Relaxed structures: Fm-3m BaO(100) on P63/mmc Al5C3N(0001)

3 cells of BaO(100) on 5 of Al5C3N(0001), with [001] along [1-100]; the film is strained by +4.3% and +0.4% in the plane and −1.2% along its normal. The learned potential PET-MAD placed the film on the substrate, for up to three pairs of terminations. DFT then relaxed up to 6 Å on each side of the interface, with the rest of the substrate held and the rest of the film rigid, and the same atoms of each slab alone.

The interface (50 Al, 21 Ba, 30 C, 10 N and 21 O atoms), relaxed in r2SCAN+rVV10:
132
Lattice="0 5.7543 0 -8.3056 -2.8772 0 0 0 51.2" pbc="T T F"
N -6.642 -0.003 6.745
N -3.32 -0.003 6.745
N -8.303 2.874 6.745
N -4.981 2.874 6.745
N -1.659 2.874 6.745
Al -6.643 -1.921 6.884
Al -8.304 0.956 6.884
Al -4.982 0.956 6.884
Al -1.66 0.956 6.884
Al -3.321 3.833 6.884
Al -6.643 -0.004 8.775
Al -3.321 -0.004 8.775
Al -8.304 2.873 8.775
Al -4.982 2.873 8.775
Al -1.66 2.873 8.775
C -6.642 -1.922 9.095
C -8.303 0.955 9.095
C -4.981 0.955 9.095
C -1.659 0.955 9.095
C -3.32 3.833 9.095
Al -6.644 -1.918 11.007
Al -4.983 0.959 11.007
Al -1.661 0.959 11.007
Al -3.322 3.836 11.007
Al 0 3.836 11.007
C -6.644 0 11.997
C -3.322 0 11.997
C 0 0 11.997
C -4.983 2.877 11.997
C -1.661 2.877 11.997
Al -4.983 -0.959 12.988
Al -6.644 1.918 12.988
Al -3.322 1.918 12.988
Al 0 1.918 12.988
Al -1.661 4.795 12.988
C -4.983 -0.959 14.904
C -6.644 1.918 14.904
C -3.322 1.918 14.904
C 0 1.918 14.904
C -1.661 4.795 14.904
Al -6.644 0 15.196
Al -3.322 0 15.196
Al 0 0 15.196
Al -4.983 2.877 15.196
Al -1.661 2.877 15.196
Al -4.983 -0.959 17.186
N -6.644 0 17.186
N -3.322 0 17.186
N 0 0 17.186
Al -6.644 1.918 17.186
Al -3.322 1.918 17.186
Al 0 1.918 17.186
N -4.983 2.877 17.186
N -1.661 2.877 17.186
Al -1.661 4.795 17.186
Al -6.644 0 19.177
Al -3.322 0 19.177
Al 0 0 19.177
Al -4.983 2.877 19.177
Al -1.661 2.877 19.177
C -4.983 -0.959 19.468
C -6.644 1.918 19.468
C -3.322 1.918 19.468
C 0 1.918 19.468
C -1.661 4.795 19.468
Al -4.969 -0.898 21.384
Al -6.598 1.893 21.389
Al 0 1.857 21.38
Al -3.337 1.979 21.384
Al -1.708 4.771 21.389
C -6.623 -0.01 22.368
C -3.349 0.007 22.384
C -4.957 2.884 22.384
C -1.684 2.868 22.368
C 0 5.744 22.386
Al -0.001 3.795 23.236
Al -6.531 -1.929 23.333
Al -1.775 0.949 23.334
Al -4.857 1.031 23.517
Al -3.449 3.908 23.517
Al 0 0.019 25.067
C 0 3.865 25.146
C -6.646 -1.922 25.253
Al -6.671 0 25.281
C -1.66 0.954 25.254
Al -1.634 2.877 25.284
C -4.963 0.912 25.457
C -3.343 3.789 25.459
Al -3.208 -0.037 26.012
Al -5.1 2.84 26.011
O -2.95 -0.018 27.907
O -5.36 2.859 27.906
Ba -0.006 0.067 28.06
Ba -5.647 -0.045 28.183
Ba -2.667 2.833 28.186
O -0.004 2.518 28.521
Ba -2.766 -0.018 30.822
Ba -5.551 2.858 30.821
O -0.007 5.668 30.832
O -5.459 0.13 30.872
Ba -0.005 2.913 30.936
O -2.86 3.004 30.874
Ba -5.543 -0.009 33.577
O -2.774 -0.009 33.577
O -5.543 2.868 33.577
Ba -2.774 2.868 33.577
O -0.006 2.868 33.577
Ba -0.006 5.745 33.577
O -5.543 -0.009 36.303
Ba -2.774 -0.009 36.303
Ba -5.543 2.868 36.303
O -2.774 2.868 36.303
Ba -0.006 2.868 36.303
O -0.006 5.745 36.303
Ba -5.543 -0.009 39.028
O -2.774 -0.009 39.028
O -5.543 2.868 39.028
Ba -2.774 2.868 39.028
O -0.006 2.868 39.028
Ba -0.006 5.745 39.028
O -5.549 0 41.82
Ba -2.779 0.02 41.769
O -0.012 0 41.82
Ba -5.548 2.897 41.769
O -2.78 2.878 41.82
Ba -0.01 2.897 41.769
O -2.785 -0.252 44.329
O -5.554 2.626 44.329
O -0.017 2.626 44.329
Ba -5.545 0.058 44.459
Ba -0.007 0.058 44.459
Ba -2.776 2.935 44.459

The strained slab of Fm-3m BaO(100) alone (21 Ba and 21 O atoms), relaxed in r2SCAN+rVV10:
42
Lattice="0 5.7543 0 -8.3056 -2.8772 0 0 0 30.24" pbc="T T F"
Ba -5.547 0.036 6.985
Ba -0.009 0.036 6.985
Ba -2.778 2.913 6.986
O -2.783 -0.228 7.106
O -5.552 2.647 7.107
O -0.015 2.647 7.106
O -5.546 -0.037 9.595
O -2.778 2.843 9.595
O -0.009 5.717 9.596
Ba -2.778 0.028 9.66
Ba -5.546 2.905 9.66
Ba -0.009 2.905 9.66
Ba -5.545 -0.014 12.395
O -2.776 -0.014 12.395
O -5.545 2.864 12.395
Ba -2.776 2.864 12.395
O -0.008 2.863 12.395
Ba -0.008 5.741 12.395
O -5.545 -0.014 15.121
Ba -2.776 -0.014 15.121
Ba -5.545 2.864 15.121
O -2.776 2.864 15.121
Ba -0.008 2.863 15.121
O -0.008 5.741 15.121
Ba -5.545 -0.014 17.846
O -2.776 -0.014 17.846
O -5.545 2.864 17.846
Ba -2.776 2.864 17.846
O -0.008 2.863 17.846
Ba -0.008 5.741 17.846
O -5.551 -0.004 20.638
Ba -2.781 0.015 20.587
O -0.014 -0.004 20.638
Ba -5.549 2.893 20.587
O -2.782 2.873 20.638
Ba -0.012 2.892 20.587
O -2.787 -0.256 23.147
O -5.556 2.621 23.147
O -0.019 2.621 23.147
Ba -5.546 0.053 23.277
Ba -0.009 0.053 23.277
Ba -2.778 2.93 23.277

The interface (50 Al, 21 Ba, 30 C, 10 N and 21 O atoms), relaxed in r2SCAN+rVV10:
132
Lattice="0 5.7543 0 -8.3056 -2.8772 0 0 0 51.2" pbc="T T F"
Al -6.645 -0.001 6.55
Al -3.323 -0.001 6.55
Al -4.984 2.876 6.55
Al -1.662 2.876 6.55
Al -0.001 5.753 6.55
C -4.984 -0.96 6.793
C -6.645 1.917 6.793
C -3.323 1.917 6.793
C -0.001 1.917 6.793
C -1.662 4.794 6.793
Al -8.302 -0.961 8.735
Al -4.98 -0.961 8.735
Al -6.641 1.916 8.735
Al -3.319 1.916 8.735
Al -1.658 4.793 8.735
C -6.644 -0.002 9.741
C -3.321 -0.002 9.741
C -4.983 2.875 9.741
C -1.66 2.875 9.741
C 0.001 5.753 9.741
Al -6.644 -1.919 10.726
Al -4.983 0.958 10.726
Al -1.661 0.958 10.726
Al -3.322 3.835 10.726
Al 0 3.835 10.726
C -6.644 -1.918 12.64
C -4.983 0.959 12.64
C -1.661 0.959 12.64
C -3.322 3.836 12.64
C 0 3.836 12.64
Al -6.644 0 12.932
Al -3.322 0 12.932
Al 0 0 12.932
Al -4.983 2.877 12.932
Al -1.661 2.877 12.932
Al -6.644 -1.918 14.922
N -6.644 0 14.922
N -3.322 0 14.922
N 0 0 14.922
Al -4.983 0.959 14.922
Al -1.661 0.959 14.922
N -4.983 2.877 14.922
N -1.661 2.877 14.922
Al -3.322 3.836 14.922
Al 0 3.836 14.922
Al -6.644 0 16.912
Al -3.322 0 16.912
Al 0 0 16.912
Al -4.983 2.877 16.912
Al -1.661 2.877 16.912
C -6.644 -1.918 17.204
C -4.983 0.959 17.204
C -1.661 0.959 17.204
C -3.322 3.836 17.204
C 0 3.836 17.204
Al -6.644 -1.918 19.12
Al -4.983 0.959 19.12
Al -1.661 0.959 19.12
Al -3.322 3.836 19.12
Al 0 3.836 19.12
C -6.644 0 20.111
C -3.322 0 20.111
C 0 0 20.111
C -4.983 2.877 20.111
C -1.661 2.877 20.111
Al -4.953 -0.969 21.142
Al -6.618 1.936 21.101
Al -3.322 1.906 21.05
Al -0.026 1.936 21.101
Al -1.691 4.785 21.142
C -3.322 1.901 22.904
C -6.619 1.941 23.023
C -0.024 1.941 23.023
C -4.961 -0.966 23.08
C -1.681 4.788 23.079
Al -6.633 0.004 23.288
Al -0.01 0.004 23.288
Al -3.322 0.084 23.439
Al -4.879 2.842 23.4
Al -1.764 2.842 23.399
Al -8.297 -0.945 25.082
Al -6.652 1.932 25.082
Al -5.023 -0.967 25.209
Al -1.62 4.788 25.206
N -8.28 -2.844 25.355
N -6.669 0.033 25.356
N -4.991 2.858 25.445
N -1.651 2.859 25.444
N -3.321 -0.022 25.482
Al -3.32 1.913 26.029
O -3.318 1.914 27.829
Ba -3.313 -0.873 28.299
Ba -6.199 2.126 28.286
Ba -0.426 2.127 28.285
O -6.013 -1.111 28.587
O -0.615 4.643 28.587
O -3.312 -0.708 31.021
O -5.996 2.02 30.997
Ba -3.311 2.032 31.023
O -0.626 2.022 30.996
Ba -6.08 -0.792 31.058
Ba -0.543 4.962 31.058
O -6.079 -0.839 33.76
Ba -3.311 -0.839 33.76
Ba -6.079 2.038 33.76
O -3.311 2.038 33.76
Ba -0.542 2.038 33.76
O -0.542 4.915 33.76
Ba -6.079 -0.839 36.485
O -3.311 -0.839 36.485
O -6.079 2.038 36.485
Ba -3.311 2.038 36.485
O -0.542 2.038 36.485
Ba -0.542 4.915 36.485
O -6.079 -0.839 39.211
Ba -3.311 -0.839 39.211
Ba -6.079 2.038 39.211
O -3.311 2.038 39.211
Ba -0.542 2.038 39.211
O -0.542 4.915 39.211
Ba -6.084 -0.81 41.951
O -3.317 -0.83 42.002
O -6.085 2.047 42.002
O -0.548 2.047 42.002
Ba -3.316 2.067 41.951
Ba -0.547 4.944 41.951
O -6.09 -1.082 44.511
O -3.322 1.795 44.511
O -0.553 4.672 44.511
Ba -3.312 -0.772 44.642
Ba -6.081 2.105 44.642
Ba -0.544 2.105 44.642
